Relaxed point defects in Li6Nb2O7 (P-1)

Each is one defect in a periodic cell, named by the atoms that it adds and removes. Nearby atoms may have rearranged, and its site needn't be the most stable one. Unless it was free, the lattice is the bulk crystal's, which may come from another functional.

Nb in place of one Li atom (Li35Nb13O42, charge -3, atomic moments summing to 0.5 μB), loosely relaxed in r2SCAN:
90
Lattice="5.9267 -5.0995 5.6164 7.2183 -5.0143 -5.5396 2.3148 10.2467 0.1424" pbc="T T T"
O 7.239 -5.006 -5.509
O 9.361 2.603 -4.165
O 8.178 -2.605 -4.056
Li 7.265 -0.563 -3.665
Li 8.344 4.503 -3.657
O 5.641 -3.797 -3.501
O 6.859 1.311 -3.44
Nb 10.045 -1.901 -3.204
Li 4.979 -2.068 -2.958
Li 5.913 2.927 -3.049
Li 11.237 3.067 -2.857
Li 8.522 2.09 -2.475
Li 7.402 -2.936 -2.35
O 11.686 -1.162 -2.072
O 10.679 -6.323 -1.937
O 6.62 -1.194 -1.938
O 7.98 3.929 -1.858
Li 10.252 -4.425 -1.612
Li 11.421 0.747 -1.613
Li 6.255 0.779 -1.63
Li 7.492 5.869 -1.545
O 9.194 -2.517 -1.33
O 4.132 -2.387 -1.263
O 5.36 2.682 -1.247
O 10.487 2.731 -1.109
Li 4.457 4.514 -0.964
Li 8.543 -0.495 -0.912
Li 12.545 -5.605 -0.789
Li 3.45 -0.521 -0.76
O 3.887 6.423 -0.771
O 6.724 -3.817 -0.724
O 11.811 -3.822 -0.742
O 2.721 1.294 -0.708
O 7.847 1.296 -0.696
Li 9.702 4.614 -0.652
Li 13.69 -0.463 -0.596
O 13.043 1.319 -0.606
Nb 7.17 3.278 -0.25
Nb 10.026 -6.956 -0.233
Nb 6.05 -1.851 -0.202
Nb 11.06 -1.925 -0.162
Nb 2.009 3.259 -0.206
Nb 3.159 8.359 -0.215
O 9.176 -5.07 0.129
O 10.272 0.056 0.134
O 6.358 5.193 0.094
O 5.172 0.026 0.183
Nb 12.327 -8.222 0.445
Nb 13.34 -3.06 0.44
Nb 8.381 -3.097 0.452
Nb 4.288 2.011 0.48
Nb 9.436 1.96 0.464
Nb 5.445 7.05 0.459
O 3.771 4.108 0.718
O 2.424 -1.239 0.833
O 11.609 -6.265 0.939
Li 5.862 -4.437 0.949
O 7.634 -1.144 0.932
Li 1.807 0.578 0.942
O 12.691 -1.112 1.019
Li 6.905 0.659 0.99
Li 12.053 0.661 1.045
O 8.744 3.939 0.988
Li 2.808 5.748 0.955
Li 10.946 -4.465 1.064
O 4.988 -2.631 1.344
O 6.198 2.528 1.442
O 11.32 2.511 1.495
O 10.21 -2.699 1.598
Li 7.98 -5.694 1.797
Li 4.009 -0.702 1.799
Li 5.26 4.528 1.781
Li 9.169 -0.593 1.881
O 7.559 -3.82 2.111
O 3.447 1.113 2.152
O 8.763 1.343 2.166
O 4.83 6.421 2.172
Li 8.015 3.051 2.637
Li 7.055 -2.051 2.702
Li 4.296 -2.966 3.11
Li 10.552 2.248 3.224
Li 5.594 2.327 3.241
Li 9.46 -2.87 3.287
O 8.686 -1.174 3.62
O 9.776 3.943 3.724
Li 7.111 -4.358 3.889
Li 8.243 0.683 3.942
O 6.043 -2.457 4.315
O 7.186 2.787 4.359
O 7.033 0.067 5.526

Nb in place of one O atom (Li36Nb13O41, charge +1), loosely relaxed in r2SCAN:
90
Lattice="5.9267 -5.0995 5.6164 7.2183 -5.0143 -5.5396 2.3148 10.2467 0.1424" pbc="T T T"
O 7.273 -4.959 -5.467
O 9.406 2.623 -4.155
O 8.161 -2.531 -3.975
Li 7.183 -0.532 -3.659
Li 8.406 4.585 -3.683
O 5.555 -3.728 -3.563
O 6.893 1.39 -3.477
Nb 10.123 -1.846 -3.212
Li 4.627 -2.068 -3.12
Li 11.083 3.005 -2.993
Li 6.134 3.095 -2.937
Li 6.848 -2.73 -2.567
Li 8.617 2.199 -2.425
Li 8.689 -3.832 -2.179
O 11.702 -1.085 -2.026
O 10.932 -6.279 -1.948
O 6.632 -1.047 -1.864
O 7.886 3.941 -1.907
Li 6.327 0.854 -1.663
Li 10.622 -4.479 -1.6
Li 11.496 0.868 -1.622
Li 7.432 5.893 -1.602
O 4.147 -2.369 -1.275
O 9.318 -2.29 -1.166
O 5.354 2.622 -1.197
O 10.506 2.76 -1.172
O 6.83 -3.748 -0.919
Li 4.497 4.505 -0.913
Li 12.606 -5.572 -0.845
O 11.963 -3.658 -0.763
Li 3.443 -0.507 -0.784
Li 8.503 -0.484 -0.78
O 7.913 1.325 -0.704
O 2.779 1.398 -0.675
O 13.088 1.385 -0.664
Li 9.682 4.592 -0.739
O 3.881 6.427 -0.748
Li 13.837 -0.355 -0.616
Nb 10.053 -6.894 -0.363
O 9.2 -4.937 -0.261
Nb 7.174 3.276 -0.252
Nb 5.998 -1.792 -0.191
Nb 2.009 3.365 -0.171
Nb 3.199 8.405 -0.237
Nb 11.175 -1.75 -0.15
O 6.302 5.159 0.07
O 10.373 0.136 0.163
Nb 12.334 -8.155 0.406
Nb 8.304 -3.126 0.43
O 5.148 -0.035 0.387
Nb 5.451 7.048 0.446
Nb 13.48 -3.038 0.462
Nb 9.481 2.02 0.465
Nb 4.331 1.957 0.564
O 2.439 -1.245 0.838
O 11.586 -6.202 0.892
O 7.636 -1.164 0.942
Li 1.801 0.587 0.851
O 8.757 3.989 0.939
Li 2.932 5.846 0.944
Li 10.971 -4.385 0.959
O 12.772 -1.06 0.962
Li 8.051 5.748 0.981
Li 6.968 0.659 1.058
Li 12.145 0.776 1.073
O 5.021 -2.768 1.293
O 10.222 -2.53 1.397
O 6.193 2.531 1.429
O 11.327 2.696 1.456
Li 7.989 -5.762 1.804
Li 3.964 -0.692 1.804
Li 5.299 4.524 1.776
Li 9.208 -0.562 1.892
O 7.731 -3.833 2.091
O 8.803 1.391 2.15
O 4.677 6.355 2.07
O 3.191 1.127 2.192
Li 7.159 -2.002 2.728
Li 8.092 3.125 2.656
Li 4.498 -2.922 3.115
Li 10.506 2.219 3.201
Li 9.599 -2.8 3.32
Li 5.691 2.401 3.261
O 8.753 -1.14 3.683
O 9.792 3.977 3.711
Li 7.17 -4.298 3.903
Li 8.287 0.72 3.915
O 6.121 -2.488 4.31
O 7.212 2.845 4.377
O 7.074 0.121 5.486

Nb in place of one O atom (Li36Nb13O41, charge +3, atomic moments summing to 1.7 μB), loosely relaxed in r2SCAN:
90
Lattice="5.9267 -5.0995 5.6164 7.2183 -5.0143 -5.5396 2.3148 10.2467 0.1424" pbc="T T T"
O 9.359 2.579 -4.156
Li 7.021 -0.543 -3.749
Li 8.351 4.465 -3.658
O 5.509 -3.88 -3.525
O 6.782 1.31 -3.448
Nb 8.842 -2.493 -3.227
Li 4.673 -2.217 -3.171
Li 5.926 2.996 -3.054
Li 10.665 -0.527 -2.998
Li 10.959 2.978 -3.013
Li 8.533 2.173 -2.393
Li 6.744 -3.398 -2.344
O 6.954 -1.421 -1.967
O 10.814 -6.185 -1.942
O 7.838 3.92 -1.872
O 11.984 -1.027 -1.828
Li 10.335 -4.315 -1.618
Li 6.252 0.819 -1.595
Li 11.651 0.935 -1.544
Li 7.254 5.848 -1.547
O 4.126 -2.475 -1.295
O 9.359 -2.457 -1.16
O 5.336 2.666 -1.215
O 10.525 2.738 -1.13
Li 4.314 4.511 -0.988
Li 3.437 -0.573 -0.929
Li 12.549 -5.611 -0.799
Li 8.46 -0.565 -0.831
O 2.8 1.261 -0.829
Li 9.565 4.518 -0.766
O 3.895 6.396 -0.786
O 11.9 -3.75 -0.723
Li 13.691 -0.406 -0.696
O 6.613 -3.903 -0.644
O 7.926 1.452 -0.598
O 13.08 1.582 -0.545
Nb 9.97 -6.841 -0.408
Nb 5.987 -1.866 -0.274
Nb 6.972 3.353 -0.281
Nb 3.164 8.324 -0.287
Nb 11.191 -1.83 -0.232
Nb 1.923 3.253 -0.215
O 9.116 -5.095 0.042
O 5.151 0.038 0.041
O 10.336 0.098 0.11
O 6.323 5.13 0.137
Nb 8.237 -3.181 0.443
Nb 13.451 -3.112 0.495
Nb 4.153 1.948 0.515
Nb 5.417 7.034 0.518
Nb 12.675 -8.311 0.647
Nb 9.594 1.804 0.573
Li 1.836 0.412 0.733
O 2.409 -1.318 0.827
O 3.744 3.98 0.773
Li 2.893 5.76 0.771
O 11.463 -6.391 0.875
O 7.575 -1.195 0.879
O 8.663 3.707 0.862
Li 5.797 -4.47 0.999
Li 10.903 -4.424 1.023
O 12.722 -1.156 0.996
Li 6.88 0.655 0.996
Li 12.297 0.737 1.119
O 4.957 -2.623 1.328
O 10.158 -2.556 1.401
O 6.107 2.524 1.423
O 11.236 2.54 1.479
Li 7.94 -5.805 1.759
Li 3.981 -0.731 1.765
Li 5.384 4.424 1.77
Li 9.131 -0.742 1.884
O 7.535 -3.854 2.072
O 3.309 1.209 2.115
O 4.571 6.26 2.08
O 8.755 1.244 2.15
Li 7.976 2.966 2.608
Li 7.037 -2.008 2.694
Li 9.454 -2.903 3.224
Li 4.568 -2.816 3.253
Li 10.625 2.214 3.297
Li 5.611 2.294 3.258
O 8.64 -1.237 3.618
O 9.785 3.911 3.688
Li 7.118 -4.365 3.874
Li 8.199 0.66 3.921
O 6.092 -2.43 4.383
O 7.219 2.705 4.389
O 7.084 0.093 5.581
O 8.261 5.128 5.709

Nb in place of one O atom (Li36Nb13O41, charge +5), loosely relaxed in r2SCAN:
90
Lattice="5.9267 -5.0995 5.6164 7.2183 -5.0143 -5.5396 2.3148 10.2467 0.1424" pbc="T T T"
O 8.309 -0.037 -4.959
O 9.386 2.628 -4.077
Li 6.516 -0.325 -3.702
Li 8.401 4.518 -3.655
O 5.579 -3.838 -3.49
Nb 8.533 -1.636 -3.411
O 6.681 1.453 -3.373
Li 4.661 -2.223 -3.183
Li 11.099 3.06 -2.958
Li 6.091 3.189 -2.921
Li 10.839 -2.216 -2.744
Li 6.965 -3.416 -2.417
Li 8.721 2.305 -2.266
O 6.896 -1.277 -2.085
O 10.706 -6.247 -2.001
O 7.799 3.974 -1.858
O 12.045 -1.125 -1.82
Li 10.238 -4.317 -1.739
Li 11.556 0.791 -1.604
Li 6.391 0.903 -1.596
Li 7.306 5.922 -1.588
O 9.361 -2.347 -1.411
O 4.113 -2.468 -1.321
O 5.33 2.799 -1.153
O 10.454 2.76 -1.135
Li 3.307 -0.609 -1.014
Li 12.347 -5.61 -0.861
Li 4.252 4.497 -0.931
Li 8.554 -0.498 -0.792
O 2.829 1.399 -0.763
O 6.618 -3.869 -0.711
O 11.92 -3.756 -0.678
Li 13.701 -0.377 -0.673
Li 9.592 4.565 -0.739
O 3.884 6.378 -0.656
O 7.956 1.507 -0.568
O 13.035 1.564 -0.529
Nb 9.907 -6.876 -0.436
Nb 6.002 -1.866 -0.375
Nb 1.751 3.233 -0.362
Nb 11.239 -1.816 -0.183
Nb 7.026 3.453 -0.216
Nb 3.174 8.329 -0.196
O 9.088 -5.051 -0.078
O 5.239 0.084 -0.13
O 0.062 0.03 -0.002
O 10.367 0.116 0.137
O 6.294 5.155 0.224
Nb 8.252 -3.133 0.329
Nb 4.42 1.732 0.433
Nb 5.452 7.084 0.532
Nb 12.645 -8.246 0.62
Nb 13.46 -3.1 0.615
Nb 9.612 1.821 0.577
O 11.364 -6.358 0.815
Li 10.725 -4.381 0.844
O 2.446 -1.242 0.812
O 7.597 -1.17 0.793
O 8.675 3.767 0.9
Li 5.836 -4.401 1.015
O 12.769 -1.13 0.994
Li 1.899 0.545 0.954
O 3.385 3.535 1.028
Li 7.078 0.683 1.07
Li 12.332 0.767 1.15
Li 2.967 5.729 1.119
O 5.027 -2.516 1.293
O 10.088 -2.535 1.299
O 6.1 2.466 1.4
O 11.227 2.574 1.491
Li 7.951 -5.765 1.765
Li 4.025 -0.811 1.796
Li 9.126 -0.71 1.866
Li 5.143 4.454 1.891
O 7.576 -3.805 1.992
O 3.702 1.081 2.041
O 4.707 6.355 2.136
O 8.752 1.294 2.155
Li 6.857 -2.024 2.499
Li 8.127 3.062 2.715
Li 9.414 -2.808 3.149
Li 4.428 -2.903 3.194
Li 5.802 2.193 3.322
Li 10.629 2.214 3.333
O 8.634 -1.098 3.602
O 9.76 3.918 3.726
Li 7.117 -4.392 3.843
Li 8.309 0.762 3.906
O 6.027 -2.374 4.253
O 7.287 2.525 4.471

Nb in place of one O atom (Li36Nb13O41, charge +7, atomic moments summing to 1.7 μB), loosely relaxed in r2SCAN:
90
Lattice="5.9267 -5.0995 5.6164 7.2183 -5.0143 -5.5396 2.3148 10.2467 0.1424" pbc="T T T"
Nb 6.745 -3.19 -4.919
O 9.297 2.545 -4.178
Li 6.989 -0.617 -3.684
Li 8.294 4.461 -3.641
O 6.793 1.268 -3.469
O 7.823 6.34 -3.366
Nb 8.922 -2.548 -3.257
Li 4.657 -2.206 -3.181
Li 10.66 -0.471 -3.051
Li 5.96 2.989 -3.012
Li 10.936 3.005 -3.049
Li 8.572 2.148 -2.365
Li 6.726 -3.326 -2.3
O 10.852 -6.192 -1.885
O 6.768 -1.301 -1.935
O 11.974 -1.005 -1.862
O 7.854 3.907 -1.863
Li 10.422 -4.348 -1.611
Li 6.244 0.841 -1.64
Li 7.225 5.762 -1.584
Li 11.566 0.987 -1.539
O 4.194 -2.467 -1.255
O 9.36 -2.344 -1.171
O 5.302 2.587 -1.201
O 10.529 2.783 -1.147
Li 3.286 -0.61 -1.021
Li 4.431 4.445 -0.989
Li 8.359 -0.556 -0.868
Li 12.51 -5.694 -0.83
O 2.803 1.275 -0.814
Li 9.574 4.594 -0.813
Li 13.598 -0.389 -0.741
O 7.871 1.289 -0.698
O 3.947 6.587 -0.681
O 11.93 -3.545 -0.616
O 13.07 1.538 -0.551
O 6.73 -3.686 -0.523
Nb 9.984 -6.948 -0.371
Nb 3.016 8.452 -0.407
Nb 5.829 -1.722 -0.33
Nb 11.05 -1.607 -0.301
Nb 1.963 3.224 -0.259
Nb 7.133 3.202 -0.245
O 9.195 -5.007 0.042
O 5.087 -0.017 0.114
O 10.308 0.104 0.083
O 2.35 10.193 0.136
O 6.328 5.159 0.156
Nb 8.417 -3.304 0.541
Nb 4.212 1.967 0.478
Nb 9.439 1.985 0.511
Nb 13.563 -3.255 0.561
Nb 5.55 6.862 0.623
O 2.332 -1.504 0.702
Li 1.892 0.35 0.749
O 3.75 3.978 0.749
Li 2.986 5.775 0.746
O 7.499 -1.39 0.804
O 11.515 -6.401 0.862
O 12.663 -1.318 0.87
Li 5.879 -4.481 1.039
Li 11.004 -4.42 1.034
O 8.703 3.898 0.959
Li 6.947 0.643 1.079
Li 12.215 0.786 1.162
O 4.869 -2.664 1.361
O 10.113 -2.562 1.384
O 6.115 2.496 1.446
O 11.276 2.62 1.466
Li 7.993 -5.851 1.773
Li 3.874 -0.757 1.818
Li 5.415 4.319 1.755
Li 9.108 -0.674 1.861
O 7.627 -3.855 2.118
O 3.274 1.138 2.069
O 8.725 1.275 2.114
O 4.537 6.234 2.095
Li 7.868 2.975 2.533
Li 7.05 -2.016 2.686
Li 10.57 2.2 3.231
Li 9.533 -2.879 3.277
Li 4.587 -2.831 3.3
Li 5.584 2.28 3.29
O 8.658 -1.205 3.608
O 9.813 3.97 3.691
Li 7.118 -4.277 3.879
Li 8.282 0.667 3.864
O 6.127 -2.493 4.402
O 7.252 2.72 4.366
O 7.107 0.103 5.559

Nb in place of one O atom (Li36Nb13O41, charge -1), loosely relaxed in r2SCAN:
90
Lattice="5.9267 -5.0995 5.6164 7.2183 -5.0143 -5.5396 2.3148 10.2467 0.1424" pbc="T T T"
O 9.38 2.588 -4.14
Li 7.108 -0.547 -3.743
Li 8.334 4.493 -3.618
O 6.807 1.321 -3.453
O 7.735 6.346 -3.374
Nb 8.726 -2.62 -3.229
Li 4.646 -2.222 -3.163
Li 11.029 3.044 -2.984
Li 10.551 -0.944 -2.931
Li 6.072 3.059 -2.931
Li 6.647 -3.413 -2.355
Li 8.512 2.129 -2.415
O 6.93 -1.492 -1.987
O 10.814 -6.212 -1.921
O 11.998 -1.018 -1.817
O 7.837 3.878 -1.85
Li 10.349 -4.347 -1.629
Li 6.191 0.887 -1.58
Li 11.533 0.903 -1.536
Li 7.226 5.754 -1.496
O 4.128 -2.438 -1.297
O 9.393 -2.316 -1.169
O 5.3 2.648 -1.197
O 10.489 2.803 -1.13
Li 3.435 -0.564 -0.893
Li 4.414 4.476 -0.914
Li 12.572 -5.628 -0.778
Li 8.504 -0.533 -0.829
O 2.77 1.25 -0.836
Li 9.603 4.585 -0.762
O 3.914 6.391 -0.781
O 11.9 -3.73 -0.734
Li 13.671 -0.373 -0.677
O 7.86 1.271 -0.697
O 6.617 -3.893 -0.645
O 13.019 1.564 -0.571
Nb 9.973 -6.87 -0.341
Nb 5.99 -1.855 -0.286
Nb 3.175 8.324 -0.261
Nb 11.184 -1.784 -0.181
Nb 7.12 3.223 -0.174
Nb 1.961 3.257 -0.163
O 9.151 -5.032 -0.013
O 5.143 0.011 0.026
O 10.341 0.126 0.138
O 6.347 5.154 0.171
Nb 8.265 -3.149 0.41
Nb 13.453 -3.091 0.479
Nb 4.124 2.005 0.517
Nb 9.427 1.972 0.507
Nb 5.43 7.014 0.505
Nb 12.662 -8.312 0.671
Li 1.829 0.41 0.702
O 2.437 -1.299 0.812
O 3.775 4.045 0.832
O 11.474 -6.334 0.901
O 7.579 -1.18 0.897
Li 2.89 5.732 0.859
Li 5.765 -4.473 0.959
Li 10.925 -4.404 0.992
O 12.734 -1.121 1.025
Li 6.83 0.616 0.961
O 8.711 3.925 0.996
Li 12.174 0.768 1.099
O 4.973 -2.629 1.329
O 10.179 -2.579 1.403
O 6.119 2.524 1.459
O 11.267 2.64 1.476
Li 7.976 -5.766 1.78
Li 3.963 -0.71 1.779
Li 5.358 4.494 1.763
Li 9.156 -0.623 1.857
O 7.591 -3.814 2.058
O 3.244 1.13 2.096
O 4.647 6.361 2.131
O 8.751 1.343 2.16
Li 7.133 -1.994 2.727
Li 8.059 3.07 2.684
Li 10.555 2.205 3.227
Li 4.556 -2.813 3.253
Li 9.554 -2.809 3.287
Li 5.636 2.334 3.278
O 8.705 -1.173 3.601
O 9.788 3.919 3.7
Li 7.117 -4.324 3.87
Li 8.257 0.652 3.922
O 6.106 -2.442 4.379
O 7.219 2.756 4.395
O 7.084 0.141 5.525
O 8.237 5.109 5.676

Nb in place of one O atom (Li36Nb13O41, charge -3), loosely relaxed in r2SCAN:
90
Lattice="5.9267 -5.0995 5.6164 7.2183 -5.0143 -5.5396 2.3148 10.2467 0.1424" pbc="T T T"
O 8.391 0.074 -5.077
O 8.109 -2.869 -4.157
O 9.296 2.705 -4.104
Li 8.356 4.508 -3.681
O 5.559 -3.795 -3.564
Li 7.14 -0.479 -3.638
O 6.756 1.393 -3.366
Nb 10.425 -0.836 -3.161
Li 9.463 -3.166 -3.044
Li 4.889 -2.038 -3.029
Li 10.912 2.93 -3.015
Li 5.885 3.032 -2.97
Li 7.128 -2.925 -2.52
Li 8.524 2.136 -2.417
O 10.775 -6.339 -1.966
O 6.555 -1.166 -1.99
O 12.06 -1.087 -1.891
O 7.962 3.984 -1.878
Li 10.554 -4.538 -1.577
O 9.332 -2.021 -1.638
Li 6.194 0.809 -1.545
Li 11.419 0.905 -1.451
Li 7.432 5.932 -1.534
O 4.142 -2.421 -1.288
O 10.481 2.739 -1.161
O 5.33 2.748 -1.143
Li 7.416 -5.573 -0.876
Li 8.534 -0.395 -0.886
Li 4.443 4.519 -0.856
O 3.919 6.37 -0.866
O 6.762 -3.777 -0.823
Li 3.489 -0.509 -0.753
Li 13.616 -0.499 -0.734
O 7.858 1.354 -0.712
O 13.019 1.358 -0.698
Li 12.674 -5.601 -0.595
O 11.887 -3.8 -0.609
O 2.784 1.319 -0.621
Nb 10.027 -6.913 -0.318
Nb 7.194 3.335 -0.257
Nb 3.211 8.329 -0.274
Nb 11.054 -1.855 -0.173
Nb 6.054 -1.833 -0.237
O 9.234 -4.956 -0.063
Nb 2.069 3.247 -0.033
O 5.214 0.055 0.112
O 10.33 0.126 0.083
O 6.359 5.187 0.134
Nb 8.457 -2.98 0.3
Nb 12.273 -8.274 0.364
Nb 9.441 2.017 0.477
Nb 5.362 7.074 0.465
Nb 13.386 -3.012 0.578
Nb 4.319 2.09 0.631
Li 1.608 0.474 0.667
Li 2.804 6.036 0.73
O 11.585 -6.262 0.923
Li 5.928 -4.376 0.906
O 2.366 -1.228 0.931
O 7.659 -1.104 0.888
Li 10.898 -4.415 1.046
Li 6.918 0.692 0.972
O 8.778 3.992 0.968
O 12.68 -1.111 1.052
Li 12.077 0.701 1.09
O 4.967 -2.613 1.33
O 6.278 2.61 1.48
O 11.316 2.591 1.457
O 10.203 -2.516 1.599
Li 7.998 -5.632 1.775
Li 4.04 -0.719 1.772
Li 5.687 4.477 1.838
Li 9.184 -0.614 1.907
O 7.679 -3.732 2.013
O 4.263 5.922 1.953
O 8.722 1.312 2.097
O 3.872 1.093 2.292
Li 7.979 2.998 2.637
Li 7.126 -2.016 2.709
Li 4.58 -2.815 3.159
Li 5.467 2.131 3.226
Li 9.455 -2.82 3.339
Li 10.75 2.367 3.3
O 9.835 4.008 3.674
Li 7.19 -4.318 3.806
O 8.595 -1.143 3.765
Li 8.302 0.747 3.848
O 6.057 -2.433 4.335
O 7.25 2.505 4.413
O 8.158 5.131 5.626

Nb in place of one O atom (Li36Nb13O41, charge +4, atomic moments summing to 0.8 μB), loosely relaxed in r2SCAN:
90
Lattice="5.9267 -5.0995 5.6164 7.2183 -5.0143 -5.5396 2.3148 10.2467 0.1424" pbc="T T T"
O 9.374 2.617 -4.151
Li 6.991 -0.464 -3.838
Li 8.326 4.371 -3.804
O 6.801 1.36 -3.464
O 7.722 6.32 -3.386
Nb 8.358 -2.542 -3.065
Li 4.749 -2.177 -3.146
Li 5.827 2.945 -3.091
Li 10.62 -1.524 -3.014
Li 11.035 3.065 -3.01
Li 6.746 -4.492 -2.429
Li 8.668 2.24 -2.371
O 10.826 -6.152 -1.99
O 6.934 -1.241 -2.001
O 11.976 -1.051 -1.859
O 7.999 4.043 -1.856
Li 10.331 -4.255 -1.743
Li 6.405 0.792 -1.67
Li 11.548 0.863 -1.638
Li 7.142 5.999 -1.548
O 4.153 -2.431 -1.305
O 9.366 -2.337 -1.166
O 5.428 2.644 -1.218
O 10.503 2.785 -1.133
Li 4.255 4.469 -0.987
Li 12.479 -5.593 -0.855
Li 3.373 -0.576 -0.937
O 11.898 -3.723 -0.761
Li 8.512 -0.498 -0.818
Li 13.665 -0.384 -0.768
O 3.903 6.408 -0.759
O 6.649 -3.88 -0.691
O 2.832 1.434 -0.659
O 7.973 1.5 -0.61
O 13.018 1.581 -0.604
Li 9.673 4.511 -0.554
Nb 9.976 -6.842 -0.452
Nb 7.038 3.416 -0.35
Nb 6.026 -1.878 -0.317
Nb 3.175 8.344 -0.28
Nb 11.192 -1.808 -0.221
Nb 1.785 3.347 -0.066
O 9.122 -5.062 0.001
O 14.265 -4.931 0.117
O 5.185 0.015 0.121
O 10.363 0.127 0.121
O 6.302 5.143 0.099
Nb 8.264 -3.156 0.426
Nb 13.444 -3.069 0.494
Nb 4.397 1.819 0.528
Nb 5.431 7.066 0.501
Nb 9.625 1.829 0.586
Nb 12.557 -8.345 0.674
O 3.696 3.793 0.696
O 11.425 -6.372 0.849
O 2.444 -1.258 0.801
Li 1.839 0.477 0.828
O 7.598 -1.184 0.851
O 8.656 3.741 0.903
Li 5.816 -4.438 1.014
Li 10.847 -4.425 0.97
O 12.699 -1.144 0.979
Li 2.978 5.746 0.987
Li 7.033 0.668 1.053
Li 12.23 0.727 1.089
O 5.003 -2.615 1.313
O 10.159 -2.549 1.407
O 6.123 2.497 1.416
O 11.236 2.588 1.468
Li 4.074 -0.879 1.715
Li 7.986 -5.765 1.809
Li 5.271 4.494 1.767
Li 9.112 -0.725 1.939
O 3.079 1.598 2.01
O 7.605 -3.812 2.095
O 4.644 6.335 2.073
O 8.758 1.265 2.152
Li 8.005 2.995 2.61
Li 7.035 -1.98 2.713
Li 4.557 -2.851 3.237
Li 9.321 -2.871 3.238
Li 10.643 2.24 3.295
Li 5.7 2.32 3.292
O 8.561 -1.196 3.669
O 9.86 3.964 3.73
Li 7.124 -4.315 3.927
Li 8.225 0.688 3.945
O 6.113 -2.437 4.44
O 7.253 2.691 4.382
O 8.213 5.122 5.672

Nb in place of one O atom (Li36Nb13O41, charge +2, atomic moments summing to 0.9 μB), loosely relaxed in r2SCAN:
90
Lattice="5.9267 -5.0995 5.6164 7.2183 -5.0143 -5.5396 2.3148 10.2467 0.1424" pbc="T T T"
O 9.369 2.583 -4.16
Li 7.091 -0.553 -3.759
Li 8.348 4.477 -3.654
O 6.807 1.309 -3.448
O 7.774 6.352 -3.375
Nb 8.747 -2.614 -3.209
Li 4.676 -2.216 -3.166
Li 10.572 -0.733 -3.033
Li 5.964 3.007 -3.044
Li 10.985 3.007 -3.009
Li 8.546 2.172 -2.396
Li 6.693 -3.443 -2.341
O 6.948 -1.477 -1.97
O 10.82 -6.199 -1.943
O 7.822 3.912 -1.872
O 11.958 -1.03 -1.839
Li 10.331 -4.329 -1.614
Li 6.241 0.842 -1.594
Li 11.607 0.915 -1.581
Li 7.225 5.836 -1.553
O 4.124 -2.466 -1.3
O 5.343 2.657 -1.22
O 9.367 -2.4 -1.143
O 10.509 2.749 -1.132
Li 4.312 4.509 -1.003
Li 3.446 -0.562 -0.918
Li 8.445 -0.575 -0.857
Li 12.564 -5.613 -0.796
O 2.797 1.273 -0.822
Li 9.567 4.522 -0.767
O 3.899 6.405 -0.791
O 11.899 -3.746 -0.729
Li 13.682 -0.395 -0.698
O 6.608 -3.915 -0.628
O 7.924 1.449 -0.595
O 13.037 1.571 -0.568
Nb 9.985 -6.857 -0.404
Nb 5.985 -1.869 -0.272
Nb 6.954 3.357 -0.271
Nb 3.161 8.333 -0.29
Nb 11.194 -1.819 -0.213
Nb 1.934 3.268 -0.166
O 9.122 -5.088 0.023
O 5.155 0.029 0.033
O 10.35 0.107 0.139
O 6.326 5.136 0.133
Nb 8.242 -3.179 0.438
Nb 13.457 -3.107 0.485
Nb 4.13 1.962 0.538
Nb 5.418 7.04 0.511
Nb 9.592 1.811 0.569
Nb 12.666 -8.312 0.663
Li 1.83 0.406 0.708
O 2.416 -1.309 0.81
O 3.816 3.998 0.75
Li 2.905 5.751 0.795
O 11.461 -6.38 0.882
O 7.578 -1.188 0.879
O 8.663 3.713 0.861
Li 5.803 -4.462 1.008
Li 10.911 -4.429 1.023
O 12.736 -1.151 0.991
Li 6.874 0.652 0.991
Li 12.283 0.733 1.108
O 4.958 -2.63 1.332
O 10.172 -2.565 1.406
O 6.116 2.526 1.434
O 11.232 2.561 1.476
Li 7.947 -5.796 1.754
Li 3.978 -0.73 1.763
Li 5.361 4.457 1.789
Li 9.139 -0.726 1.884
O 7.545 -3.846 2.074
O 3.265 1.166 2.113
O 4.596 6.293 2.083
O 8.759 1.266 2.153
Li 7.99 2.982 2.613
Li 7.09 -1.994 2.724
Li 9.474 -2.868 3.248
Li 4.587 -2.817 3.263
Li 10.616 2.217 3.286
Li 5.62 2.307 3.264
O 8.682 -1.206 3.614
O 9.782 3.914 3.679
Li 7.126 -4.348 3.878
Li 8.22 0.647 3.915
O 6.112 -2.418 4.406
O 7.214 2.731 4.383
O 7.088 0.121 5.545
O 8.247 5.124 5.686
